Relaxed structures from a DFT study of interstitial Cl in ScAl7N8 (Cm)

They can include metastable forms and reference structures, such as a clean host or a free molecule. Learned potentials proposed many of the starting structures, and made any amorphous part.

A periodic cell (Al28ClN32Sc4, charge +3), relaxed in HSE06:
65
Lattice="-5.0116 6.3218 5.4805 5.0116 6.3218 -5.4805 -5.0257 6.3218 -5.484" pbc="T T T"
Al 0.084 11.123 -8.237
N -0.712 9.683 -7.431
Al -2.39 12.687 -7.378
Al -2.572 9.672 -7.277
N -0.483 12.686 -7.337
Sc -4.988 6.37 -5.452
Al -4.904 9.482 -5.494
N -2.993 9.522 -5.459
Sc 0.022 9.485 -5.55
N 2.106 9.529 -5.493
Sc -4.979 12.699 -5.465
N -2.899 12.665 -5.548
Al -4.928 15.869 -5.488
N -2.962 15.864 -5.525
N 2.143 6.348 -5.424
Al 0.257 6.404 -5.146
Al -2.283 14.25 -4.906
Al -2.398 7.926 -4.555
N -5.556 10.961 -4.614
Al -2.39 11.117 -4.584
N -5.649 14.405 -4.597
N -5.525 8.043 -4.504
Al 2.652 7.998 -4.527
N -0.526 11.166 -4.549
N -5.516 17.333 -4.512
N -0.52 7.896 -4.417
Al -4.892 10.805 -2.922
N -3.008 4.799 -2.755
N 1.944 4.843 -2.77
N -3.026 7.952 -2.757
N -3.021 11.058 -2.76
Al 0.069 11.065 -2.808
Cl -3.148 14.273 -2.753
Al -5.819 14.432 -2.805
Al 0.075 4.838 -2.736
Al -4.925 7.913 -2.746
N 1.99 7.936 -2.747
Al 0.086 7.955 -2.683
N -5.704 12.433 -2.379
N -5.603 9.453 -1.955
N -0.48 12.68 -1.968
N -0.424 3.195 -1.863
Al -2.445 6.397 -1.878
N -0.567 6.373 -1.906
Al -7.477 9.523 -1.904
Al -2.371 9.478 -1.865
Al -7.77 12.652 -1.885
N -0.474 9.549 -1.825
Al -2.253 3.491 -1.691
Al -2.311 12.401 -1.706
N -5.373 13.163 -1.411
N -2.924 9.569 -0.065
N -7.929 12.694 -0.052
Al -4.922 6.322 -0.033
N -2.995 6.337 -0.038
Sc -4.958 9.583 -0.049
Al -2.499 7.96 0.759
Al -2.412 4.778 0.914
N -5.489 7.86 0.922
Al -7.418 11.138 0.905
Al -2.358 11.042 0.97
N -5.544 11.213 0.989
N -3.048 4.763 2.695
Al -4.923 7.953 2.681
N -2.91 7.984 2.706

A periodic cell (Al28ClN32Sc4, charge +5), relaxed in DD-RSH-CAM:
65
Lattice="-5.0116 6.3218 5.4805 5.0116 6.3218 -5.4805 -5.0257 6.3218 -5.484" pbc="T T T"
N -0.719 11.03 -9.397
Al 0.281 11.192 -7.75
N -0.546 9.583 -7.432
Al -2.456 9.558 -7.342
Al -2.389 12.731 -7.304
N -0.452 12.779 -7.237
Al -4.667 15.468 -5.832
N 2.095 6.41 -5.514
Al -4.93 9.519 -5.475
Sc 0.01 9.518 -5.457
N 2.055 9.544 -5.513
N -2.974 9.566 -5.492
Sc -4.993 12.641 -5.474
N -2.937 12.72 -5.509
N -2.861 15.833 -5.521
N -0.6 7.809 -4.554
Al -2.408 11.177 -4.59
N -5.521 14.422 -4.57
N -5.572 8.02 -4.543
Al 2.556 8.072 -4.508
N -5.576 10.989 -4.54
N -0.531 11.218 -4.545
Al -2.365 14.197 -4.547
Al -2.385 8.208 -4.397
Al 0.087 7.878 -2.826
Al -4.929 7.978 -2.779
Al -4.912 11.073 -2.816
N -3.024 11.106 -2.789
Al 0.087 11.146 -2.797
N -3.024 14.328 -2.778
Al -4.896 14.362 -2.797
N -2.941 4.788 -2.704
N 1.973 4.833 -2.701
N -3.031 8.007 -2.704
N 1.978 7.96 -2.737
Al 0.067 4.808 -2.611
Al -7.31 12.713 -2.242
N -5.578 9.542 -2.036
N -0.452 9.501 -1.959
Al -7.412 9.569 -1.963
Al -2.519 12.71 -2.002
N -0.596 12.703 -1.97
N -0.55 6.394 -1.931
N -5.478 12.725 -1.919
Al -2.352 3.159 -1.79
N -0.463 3.198 -1.82
Al -2.399 6.445 -1.833
Al -2.377 9.59 -1.845
Sc -5.009 9.413 -0.137
Al -4.971 12.76 -0.105
N -2.948 6.41 -0.004
N -2.926 9.604 -0.03
Cl -8.132 12.609 -0.019
Sc -0.636 12.669 -0.04
Al -4.9 6.414 0.087
N -0.706 10.439 0.638
Al -2.419 4.773 0.861
Al -2.408 8.03 0.868
Al -3.214 11.151 0.946
N -5.528 7.876 1.012
N -5.324 11.177 0.95
Al -7.221 10.842 1.103
N -3.024 4.814 2.672
Al -4.906 7.953 2.746
N -2.987 7.992 2.687

A periodic cell (Al28ClN32Sc4, charge +4, net moment 1 μB), relaxed in DD-RSH-CAM:
65
Lattice="-5.0116 6.3218 5.4805 5.0116 6.3218 -5.4805 -5.0257 6.3218 -5.484" pbc="T T T"
N -0.602 11.275 -9.482
Al 0.217 11.15 -7.809
N -0.56 9.547 -7.406
Al -2.448 9.541 -7.344
Al -2.376 12.715 -7.298
N -0.451 12.764 -7.221
Al -4.743 15.508 -5.752
Al 0.042 6.411 -5.559
Sc 4.357 6.446 -5.578
N 2.092 6.417 -5.517
Al -4.934 9.534 -5.465
Sc 0.018 9.502 -5.459
N 2.064 9.54 -5.505
N -2.981 9.555 -5.49
Sc -4.982 12.637 -5.488
N -2.926 12.7 -5.506
N -2.893 15.82 -5.512
Al -2.405 11.16 -4.591
Al -2.378 14.197 -4.558
N -5.532 14.365 -4.558
N -0.593 7.802 -4.54
N -5.584 8.07 -4.51
Al 2.549 8.08 -4.483
N -5.579 11.002 -4.53
N -0.531 11.2 -4.542
Al -2.379 8.205 -4.387
Al 0.082 7.866 -2.8
Al -4.938 7.972 -2.759
Al -4.924 11.061 -2.803
N -3.032 11.084 -2.791
Al 0.078 11.127 -2.791
N -3.034 14.316 -2.781
Al -4.914 14.353 -2.798
N -2.968 4.768 -2.693
N 1.977 4.82 -2.698
N 1.977 7.943 -2.722
N -3.037 7.998 -2.697
Al 0.069 4.796 -2.647
Al -7.309 12.701 -2.234
N -5.591 9.537 -2.008
N -0.453 9.476 -1.953
Al -2.534 12.693 -2.017
N -0.616 12.701 -2.035
N -0.566 6.365 -1.938
Al -7.433 9.554 -1.929
N -5.478 12.706 -1.902
Al -2.364 3.156 -1.792
N -0.466 3.186 -1.819
Al -2.421 6.418 -1.833
Al -2.369 9.577 -1.834
Sc -4.99 9.439 -0.113
N -2.956 6.403 0.002
N -2.914 9.591 -0.027
Cl -8.137 12.628 -0.028
Al -4.904 6.4 0.08
N -0.503 10.687 0.499
Al -2.421 4.775 0.865
Al -2.392 8.022 0.874
Al -3.04 11.136 0.948
N -5.537 7.878 0.991
N -5.379 11.175 0.957
Al -7.253 10.83 1.109
N -3.028 4.801 2.681
Al -4.912 7.949 2.718
N -2.997 7.976 2.69

A periodic cell (Al28ClN32Sc4, charge +3, net moment 2 μB), relaxed in DD-RSH-CAM:
65
Lattice="-5.0116 6.3218 5.4805 5.0116 6.3218 -5.4805 -5.0257 6.3218 -5.484" pbc="T T T"
Al 0.062 11.125 -8.233
N -0.728 9.675 -7.405
Al -2.413 12.68 -7.383
Al -2.596 9.646 -7.274
N -0.507 12.691 -7.344
N -2.918 12.668 -5.556
Sc -5.005 6.358 -5.464
Al -4.935 9.483 -5.493
N -3.024 9.526 -5.458
Sc 0.014 9.502 -5.523
N 2.092 9.521 -5.506
Sc -4.992 12.687 -5.494
Al -4.954 15.862 -5.493
N -2.981 15.863 -5.538
N 2.107 6.341 -5.41
Al 0.214 6.433 -5.119
Al -2.288 14.253 -4.928
Al -2.433 7.929 -4.553
N -5.591 10.97 -4.62
Al -2.414 11.122 -4.588
N -0.559 11.182 -4.551
N -5.666 14.376 -4.6
N -5.548 8.035 -4.514
Al 2.634 7.992 -4.53
N -5.54 17.318 -4.505
N -0.556 7.918 -4.408
Al -4.918 10.843 -2.943
N -3.032 4.8 -2.754
N 1.93 4.824 -2.764
Al -4.955 7.928 -2.754
N 1.965 7.929 -2.753
N -3.059 7.953 -2.756
N -3.057 11.064 -2.76
Al 0.024 11.069 -2.805
Cl -3.121 14.294 -2.797
Al -5.762 14.48 -2.831
Al 0.061 4.831 -2.745
Al 0.059 7.962 -2.681
N -5.813 12.383 -2.21
N -5.63 9.484 -1.977
N -0.538 12.677 -1.967
N -0.437 3.194 -1.866
Al -2.471 6.4 -1.883
N -0.591 6.369 -1.926
Al -7.51 9.527 -1.924
Al -2.405 9.477 -1.863
Al -7.731 12.593 -1.878
N -0.514 9.544 -1.82
Al -2.264 3.496 -1.698
Al -2.363 12.411 -1.7
N -5.216 13.178 -1.439
Sc -4.977 9.591 -0.062
N -2.942 9.558 -0.057
Al -4.941 6.329 -0.037
N -3.017 6.334 -0.042
N -7.951 12.689 -0.044
Al -2.522 7.949 0.773
Al -2.45 4.768 0.91
N -5.496 7.867 0.914
Al -7.437 11.138 0.905
Al -2.383 11.038 0.971
N -5.562 11.222 0.983
N -3.12 4.74 2.672
Al -4.937 7.934 2.684
N -2.906 7.951 2.714

A periodic cell (Al28ClN32Sc4, charge +2, net moment 1 μB), relaxed in DD-RSH-CAM:
65
Lattice="-5.0116 6.3218 5.4805 5.0116 6.3218 -5.4805 -5.0257 6.3218 -5.484" pbc="T T T"
Al 0.075 11.132 -8.249
N -0.714 9.681 -7.475
Al -2.395 12.674 -7.378
Al -2.562 9.623 -7.306
N -0.487 12.696 -7.34
Sc 0.001 9.438 -5.582
N -2.909 12.661 -5.552
Sc -4.955 6.373 -5.5
Al -4.903 9.483 -5.481
N -2.985 9.513 -5.47
N 2.091 9.514 -5.504
Al -4.941 15.878 -5.494
N -2.961 15.86 -5.533
N 2.125 6.332 -5.401
Sc -4.995 12.697 -5.442
Al 0.216 6.415 -5.134
Al -2.279 14.243 -4.927
Al -2.397 7.913 -4.552
N -5.578 10.949 -4.61
Al -2.392 11.11 -4.587
N -0.53 11.147 -4.573
N -5.651 14.424 -4.61
N -5.527 8.027 -4.517
Al 2.65 7.98 -4.534
N -5.51 17.356 -4.529
N -0.532 7.905 -4.363
Al -4.94 10.917 -2.891
N 1.949 4.824 -2.763
Al -4.936 7.936 -2.755
N -3.038 7.948 -2.754
N -3.041 11.052 -2.761
Al 0.052 11.074 -2.816
Cl -3.119 14.282 -2.787
Al -5.679 14.387 -2.805
N -3.011 4.803 -2.748
Al 0.083 4.83 -2.727
N 1.995 7.932 -2.741
Al 0.087 7.959 -2.66
N -5.722 12.517 -2.362
N -5.605 9.486 -1.968
N -0.549 12.669 -1.979
N -0.429 3.192 -1.855
Al -2.444 6.403 -1.873
N -0.565 6.365 -1.893
Al -7.481 9.534 -1.918
Al -2.385 9.478 -1.866
Al -7.583 12.608 -1.907
N -0.489 9.554 -1.822
Al -2.25 3.495 -1.687
Al -2.356 12.39 -1.691
N -5.273 13.297 -1.32
Sc -4.958 9.585 -0.052
N -2.925 9.566 -0.058
N -7.904 12.678 -0.061
Al -4.92 6.314 -0.034
N -2.992 6.34 -0.034
Al -2.493 7.966 0.798
Al -2.435 4.76 0.917
N -5.491 7.856 0.909
Al -7.413 11.136 0.907
Al -2.355 11.045 0.972
N -5.543 11.202 1.007
N -3.089 4.75 2.683
Al -4.924 7.923 2.687
N -2.951 7.96 2.707

A periodic cell (Al28ClN32Sc4, charge +1), relaxed in DD-RSH-CAM:
65
Lattice="-5.0116 6.3218 5.4805 5.0116 6.3218 -5.4805 -5.0257 6.3218 -5.484" pbc="T T T"
Al 0.199 11.142 -8.326
N 0.099 9.481 -7.484
Al -2.468 12.592 -7.363
N -0.526 12.59 -7.356
Al -2.523 15.802 -7.363
Cl -1.423 9.48 -6.801
Al 0.015 6.365 -5.51
N 2.341 9.481 -5.493
N -2.961 12.608 -5.542
Al 0.015 12.597 -5.509
Al -5.011 15.803 -5.471
N -3.057 15.803 -5.511
N -3.314 9.481 -5.441
Sc 0.303 9.481 -5.306
Al -2.454 14.186 -4.651
Al -2.508 7.924 -4.577
Al -2.508 11.039 -4.577
N -0.582 7.848 -4.509
Al 2.591 7.839 -4.526
N -5.614 7.912 -4.474
N -5.614 11.051 -4.474
N -0.582 11.113 -4.509
N -5.612 14.311 -4.498
N -5.612 17.295 -4.498
Al -0.117 4.9 -2.874
N -2.935 4.778 -2.815
N 1.766 4.793 -2.813
N -3.091 7.926 -2.752
N 1.929 7.882 -2.751
N -3.09 11.036 -2.751
Al -4.812 14.141 -2.845
N -2.935 14.184 -2.815
Al -4.988 7.912 -2.741
Al 0.021 7.898 -2.743
Al -4.988 11.05 -2.741
Al 0.021 11.065 -2.742
N -5.65 9.481 -1.967
Al -2.426 3.159 -1.905
N -0.443 3.16 -1.915
Al 1.5 3.159 -1.902
Al -2.502 6.367 -1.868
N -0.65 6.375 -1.946
Al -2.438 9.481 -1.854
Al -2.501 12.596 -1.868
N -0.65 12.588 -1.945
Al -7.479 12.691 -1.882
N -5.537 12.693 -1.876
N -0.526 9.481 -1.837
Sc -5.004 9.481 -0.051
N -7.973 12.676 -0.062
N -3.042 6.316 -0.025
Sc 0.006 6.332 -0.041
N -2.941 9.481 -0.032
N -3.042 12.646 -0.025
Sc 0.006 12.631 -0.04
Al -0.227 3.16 0.119
Al -7.465 11.098 0.829
N -5.617 7.784 0.853
Al -2.487 7.922 0.926
Al -2.487 11.04 0.925
N -5.617 11.178 0.853
Al -2.421 4.801 0.954
Al -5.128 7.741 2.606
N -3.082 4.757 2.729
N -3.245 7.846 2.668

A periodic cell (Al28ClN32Sc4, net moment 1 μB), relaxed in DD-RSH-CAM:
65
Lattice="-5.0116 6.3218 5.4805 5.0116 6.3218 -5.4805 -5.0257 6.3218 -5.484" pbc="T T T"
Al 0.046 11.075 -8.288
N -0.434 9.46 -7.532
Al 2.396 9.477 -7.479
Al -2.306 9.475 -7.403
Al -2.416 12.598 -7.279
N -0.511 12.621 -7.299
Cl -3.976 8.789 -5.791
Sc -0.002 9.477 -5.506
N 2.121 9.473 -5.499
Sc -4.999 12.546 -5.484
N -2.911 12.591 -5.461
Al -4.975 15.798 -5.469
N -3.021 15.785 -5.46
Sc -4.958 6.419 -5.445
N -2.099 9.586 -5.411
Al -2.445 14.187 -4.563
N -5.563 14.265 -4.57
N -5.58 17.321 -4.559
N -0.331 7.734 -4.46
Al -2.219 7.826 -4.498
N -5.771 10.979 -4.47
Al -2.239 11.173 -4.463
Al 2.291 7.754 -4.443
N -5.928 7.87 -4.382
N -0.352 11.217 -4.44
N -3.102 4.779 -2.796
Al -5.03 7.906 -2.762
N -3.061 7.907 -2.787
Al -4.988 11.008 -2.778
N -3.049 11.039 -2.762
Al -4.955 14.177 -2.813
N -3.086 14.16 -2.781
Al 0.003 4.715 -2.739
N 1.966 4.706 -2.716
Al 0.052 7.849 -2.652
Al 0.075 11.099 -2.653
N 1.907 7.848 -2.596
N -0.774 3.176 -1.954
Al -2.507 6.315 -1.868
N -0.629 6.281 -1.917
N -5.614 9.467 -1.935
Al -2.425 9.472 -1.857
N -5.508 12.616 -1.863
N -0.604 12.665 -1.882
Al -7.501 9.462 -1.822
N -0.52 9.476 -1.834
Al -7.405 12.643 -1.828
Al -2.494 12.625 -1.833
Al -0.964 3.11 0.034
Al -4.935 6.362 0.011
N -3.029 6.361 -0.027
Sc -4.976 9.456 -0.011
N -2.916 9.464 -0.031
N -7.829 12.625 0.007
Al -4.971 12.557 -0.012
N -3.076 12.55 -0.022
Al -2.412 7.911 0.897
Al -2.433 11.023 0.912
Al -7.434 11.052 0.914
Al -2.618 4.83 1.009
N -5.581 7.811 0.978
N -5.565 11.102 0.972
N -3.004 7.889 2.703
N -3.062 4.75 2.834
Al -4.993 7.909 2.752

A periodic cell (Al28ClN32Sc4, charge -1), relaxed in DD-RSH-CAM:
65
Lattice="-5.0116 6.3218 5.4805 5.0116 6.3218 -5.4805 -5.0257 6.3218 -5.484" pbc="T T T"
Al 0.037 11.073 -8.284
N -0.422 9.459 -7.544
Al 2.374 9.488 -7.471
Al -2.311 9.473 -7.315
Al -2.415 12.598 -7.271
N -0.508 12.622 -7.284
Cl -4.092 8.62 -5.912
Sc -0.047 9.514 -5.489
N 2.133 9.47 -5.498
Sc -4.982 12.531 -5.487
N -2.895 12.59 -5.453
Al -4.971 15.794 -5.466
N -3.017 15.785 -5.451
Sc -4.979 6.412 -5.433
N -2.045 9.597 -5.422
Al -2.248 7.909 -4.561
Al -2.436 14.183 -4.553
N -5.547 14.253 -4.579
N -5.59 17.305 -4.552
N -0.326 7.734 -4.456
N -5.763 10.966 -4.473
Al -2.197 11.128 -4.494
Al 2.261 7.761 -4.438
N -0.293 11.271 -4.407
N -5.962 7.85 -4.34
N -3.113 4.794 -2.802
Al -5.031 7.904 -2.755
N -3.066 7.919 -2.802
Al -4.978 11.004 -2.785
N -3.042 11.038 -2.771
Al -4.956 14.18 -2.813
N -3.087 14.16 -2.778
Al -0.002 4.723 -2.744
N 1.962 4.704 -2.704
Al 0.04 7.853 -2.655
N 1.894 7.85 -2.579
Al 0.089 11.112 -2.64
N -0.807 3.207 -1.996
Al -2.505 6.328 -1.885
N -0.629 6.286 -1.916
N -5.608 9.468 -1.926
Al -2.425 9.477 -1.865
N -5.501 12.613 -1.869
N -0.618 12.659 -1.875
Al -7.496 9.459 -1.814
N -0.519 9.482 -1.831
Al -7.398 12.64 -1.83
Al -2.5 12.618 -1.838
Al -0.962 3.088 0.036
Al -4.915 6.381 0.024
N -3.01 6.37 -0.04
Sc -4.969 9.464 -0.003
N -2.91 9.463 -0.034
N -3.081 12.544 -0.021
N -7.822 12.617 0
Al -4.979 12.571 -0.012
Al -2.396 7.911 0.897
Al -2.438 11.019 0.926
Al -7.43 11.061 0.916
Al -2.629 4.821 1
N -5.573 7.828 0.987
N -5.561 11.111 0.966
N -2.983 7.879 2.688
N -3.045 4.742 2.841
Al -4.988 7.916 2.775

A periodic cell (Al28ClN32Sc4, charge +3), relaxed in DD-RSH-CAM:
65
Lattice="-5.0116 6.3218 5.4805 5.0116 6.3218 -5.4805 -5.0257 6.3218 -5.484" pbc="T T T"
Al 0.08 11.12 -8.239
N -0.711 9.678 -7.432
Al -2.389 12.687 -7.378
Al -2.569 9.671 -7.276
N -0.482 12.686 -7.338
Al -4.906 9.485 -5.492
N -2.994 9.524 -5.46
Sc 0.025 9.489 -5.549
N 2.109 9.531 -5.493
Sc -4.979 12.699 -5.467
N -2.899 12.667 -5.548
Al -4.935 15.869 -5.486
N -2.961 15.862 -5.525
N 2.137 6.346 -5.425
Sc -4.988 6.369 -5.45
Al 0.25 6.405 -5.148
Al -2.282 14.25 -4.908
Al -2.397 7.927 -4.554
N -5.553 10.962 -4.611
Al -2.389 11.118 -4.584
N -5.651 14.404 -4.594
N -5.527 8.044 -4.507
Al 2.654 7.998 -4.526
N -0.527 11.169 -4.548
N -5.521 17.332 -4.512
N -0.518 7.897 -4.42
Al -4.892 10.807 -2.923
N -3.01 4.799 -2.753
N 1.944 4.841 -2.768
N -3.028 7.951 -2.757
N -3.021 11.057 -2.758
Al 0.069 11.065 -2.809
Cl -3.138 14.274 -2.752
Al -5.824 14.429 -2.805
Al 0.076 4.84 -2.737
Al -4.927 7.916 -2.749
N 1.989 7.936 -2.748
Al 0.085 7.954 -2.687
N -5.691 12.439 -2.379
N -5.603 9.456 -1.958
N -0.481 12.677 -1.966
N -0.424 3.197 -1.863
Al -2.446 6.397 -1.88
N -0.569 6.373 -1.909
Al -7.477 9.523 -1.905
Al -2.37 9.477 -1.865
Al -7.773 12.651 -1.882
N -0.475 9.548 -1.826
Al -2.25 3.496 -1.688
Al -2.312 12.398 -1.705
N -5.381 13.159 -1.415
Sc -4.958 9.582 -0.05
N -2.923 9.567 -0.065
N -7.928 12.693 -0.05
Al -4.921 6.323 -0.031
N -2.994 6.339 -0.037
Al -2.495 7.961 0.759
Al -2.409 4.777 0.915
N -5.49 7.86 0.922
Al -7.416 11.139 0.907
Al -2.36 11.042 0.971
N -5.542 11.213 0.989
N -3.049 4.764 2.696
Al -4.928 7.95 2.681
N -2.907 7.98 2.708

A periodic cell (Al28ClN32Sc4, charge +2, atomic moments summing to 0.7 μB), relaxed in r2SCAN:
65
Lattice="-5.0116 6.3218 5.4805 5.0116 6.3218 -5.4805 -5.0257 6.3218 -5.484" pbc="T T T"
Al 0.044 11.052 -8.298
N -0.565 9.452 -7.479
Al 2.451 9.516 -7.386
Al -2.394 12.645 -7.35
N -0.497 12.569 -7.303
Al -2.37 9.724 -7.176
Al 0.116 6.328 -5.485
Sc 0.06 9.429 -5.513
N 2.132 9.447 -5.542
Sc -4.969 12.546 -5.532
N -2.929 12.557 -5.542
Al -4.925 15.816 -5.518
N -2.998 15.788 -5.513
N -2.893 9.469 -5.399
Al -4.801 9.391 -5.136
Al -2.5 14.159 -4.686
N -5.495 14.279 -4.566
N -5.545 17.307 -4.576
Al -2.37 7.824 -4.53
N -0.508 7.779 -4.51
Al 2.621 7.893 -4.549
N -5.554 10.923 -4.472
Al -2.361 11.081 -4.509
N -0.489 11.088 -4.526
N -5.555 7.905 -4.353
Al 0.082 4.896 -2.891
N -3.094 4.734 -2.798
N 1.975 4.748 -2.763
N 1.981 7.858 -2.751
N -3.072 10.976 -2.765
Al 0.089 10.982 -2.766
Al -4.918 14.203 -2.796
N -2.951 14.165 -2.776
N -3.025 7.875 -2.739
Al 0.085 7.869 -2.749
Al -4.939 10.978 -2.724
Al -4.928 7.846 -2.65
N -0.699 3.291 -2.373
N -0.59 6.321 -1.966
N -0.706 12.431 -2.001
Al -2.462 6.272 -1.913
Al -7.46 9.406 -1.871
N -5.581 9.44 -1.888
N -0.48 9.427 -1.855
Al -2.389 9.452 -1.888
N -5.448 12.62 -1.86
Al -2.553 12.502 -1.827
Al -7.275 12.319 -1.696
N -0.252 2.489 -1.313
N -2.898 9.472 -0.061
Al -4.925 6.239 -0.016
N -2.957 6.263 -0.048
N -7.941 12.622 -0.026
N -2.978 12.619 0.01
Sc -4.988 9.432 0.052
Al -2.269 7.881 0.561
Al -2.396 4.669 0.906
N -5.641 7.69 0.867
Al -7.459 11.05 0.911
Al -2.383 11.025 0.896
N -5.579 11.188 0.872
N -3.004 4.681 2.729
Al -5.676 7.731 2.676
Cl -3.125 7.843 2.69
Sc -5.008 6.379 5.372

A periodic cell (Al28ClN32Sc4, atomic moments summing to 0.8 μB), relaxed in r2SCAN:
65
Lattice="-5.0116 6.3218 5.4805 5.0116 6.3218 -5.4805 -5.0257 6.3218 -5.484" pbc="T T T"
Al 0.056 11.118 -8.295
N -0.432 9.507 -7.54
Al 2.387 9.489 -7.477
Al -2.306 9.488 -7.395
Al -2.397 12.643 -7.309
N -0.499 12.673 -7.345
Cl -3.98 10.173 -5.78
Sc -4.994 6.424 -5.486
N -2.903 6.375 -5.463
Sc -0.002 9.485 -5.509
N 2.124 9.489 -5.505
N -2.806 12.657 -5.472
Al -4.972 15.813 -5.472
N -3.02 15.822 -5.461
N -2.098 9.383 -5.413
Sc -4.954 12.55 -5.443
Al -2.422 14.235 -4.565
N -5.581 14.292 -4.56
N -5.563 17.345 -4.571
Al -2.239 7.798 -4.465
Al 2.383 7.815 -4.472
N -5.776 7.987 -4.466
Al -2.21 11.132 -4.499
N -0.317 11.237 -4.458
N -0.35 7.741 -4.435
N -5.931 11.096 -4.381
N -3.086 4.809 -2.781
N 2.001 4.751 -2.77
N -3.05 7.927 -2.763
Al -4.984 7.955 -2.78
Al -5.025 11.06 -2.763
N -3.064 11.059 -2.791
Al -4.969 14.209 -2.808
N -3.103 14.184 -2.796
Al 0.021 4.735 -2.728
Al 0.074 7.869 -2.647
N 1.949 7.894 -2.642
Al 0.052 11.112 -2.646
N -0.773 3.15 -1.952
N -0.606 6.301 -1.882
N -5.613 9.497 -1.94
Al -2.43 9.495 -1.86
Al -2.506 12.649 -1.868
N -0.631 12.684 -1.922
Al -2.494 6.343 -1.832
Al -7.498 9.505 -1.822
N -0.523 9.489 -1.832
Al -7.429 12.691 -1.801
N -5.521 12.664 -1.822
Al -0.963 3.21 0.032
Al -4.971 6.413 -0.019
N -3.074 6.418 -0.022
Sc -4.976 9.509 -0.01
N -2.909 9.503 -0.033
Al -4.935 12.601 0.005
N -3.028 12.602 -0.029
Al -2.434 7.944 0.916
Al -7.46 11.099 0.917
Al -2.413 11.054 0.903
Al -2.734 4.881 1.03
N -5.564 7.861 0.978
N -5.585 11.159 0.981
Al -5.006 7.932 2.748
N -3.051 7.937 2.765
N -3.102 4.796 2.883
